Tetragonal La2Sc2Sn2N from first principles

This crystal was modelled from La2Sc2Ge2N (I4/mmm; itself a constructed crystal) by replacing Ge by Sn.

r2SCAN: meta-GGA DFT (our DFT code), gave the structure
HSE06: hybrid DFT (our DFT code), relaxed for itself
PBEsol: plane-wave DFT (our DFT code), relaxed for itself
PET-MAD-S 1.6: machine-learned potential, relaxed for itself

Computing times, on virtual CPUs of a shared AMD EPYC server
Method | k-points | One run
r2SCAN (our DFT code) | 9×9×9 | 68 s on 1 CPU
PBEsol (our DFT code) | 9×9×9 | 37 s on 1 CPU
rSCAN (VASP) | 9×9×9 | not given
MS-PBEl (VASP) | 9×9×9 | not given
HSE06 (our DFT code) | 7×7×7 | 43 s on 8 CPUs
PET-MAD-S 1.6 | n/a | under 1 s on 1 CPU
One run is the wall time to compute the 7-atom cell from scratch, at fixed geometry with those k-points, plus any analysis of its bands, orbitals and charges, which differs between methods.

HSE06 tends to make a metal's bands too wide and its moments too large, so a GGA is often nearer to measurement. The density of states is a broadened average over interpolated bands, and can be 20% or more from the value at the Fermi level itself.

Formation energy (eV/atom): r2SCAN gives −1.262, HSE06 gives −1.245, PBEsol gives −1.176, PET-MAD-S 1.6 gives −1.266
Volume per atom (Å³): r2SCAN gives 24.64, HSE06 gives 24.40, PBEsol gives 23.74, PET-MAD-S 1.6 gives 24.76
Bulk modulus (GPa): HSE06 gives 78, PBEsol gives 77, PET-MAD-S 1.6 gives 58
Density of states at E_F (states/eV per atom): r2SCAN gives 0.89, HSE06 gives 0.61, PBEsol gives 0.86
Shear modulus (GPa): HSE06 gives 51, PBEsol gives 45, PET-MAD-S 1.6 gives 37
Debye temperature from elasticity (K): HSE06 gives 331, PBEsol gives 311, PET-MAD-S 1.6 gives 282
Highest phonon at Γ (cm⁻¹): HSE06 gives 358, PBEsol gives 362, PET-MAD-S 1.6 gives 317

It has no band gap in r2SCAN, and the states at the Fermi level are mainly La d and Sc d. It has none in HSE06 either. PBEsol in the program GPAW has no result, as it didn't converge within the allowed steps.

At 0 K, r2SCAN finds no imaginary vibration in a supercell of 189 atoms.

Tetragonal, I4/mmm (No. 139), with a = 4.558 Å, c = 16.601 Å
N 2a (0, 0, 0)
Sc 4c (0, 1/2, 0)
Sn 4e (0, 0, 0.3725)
La 4e (0, 0, 0.1627)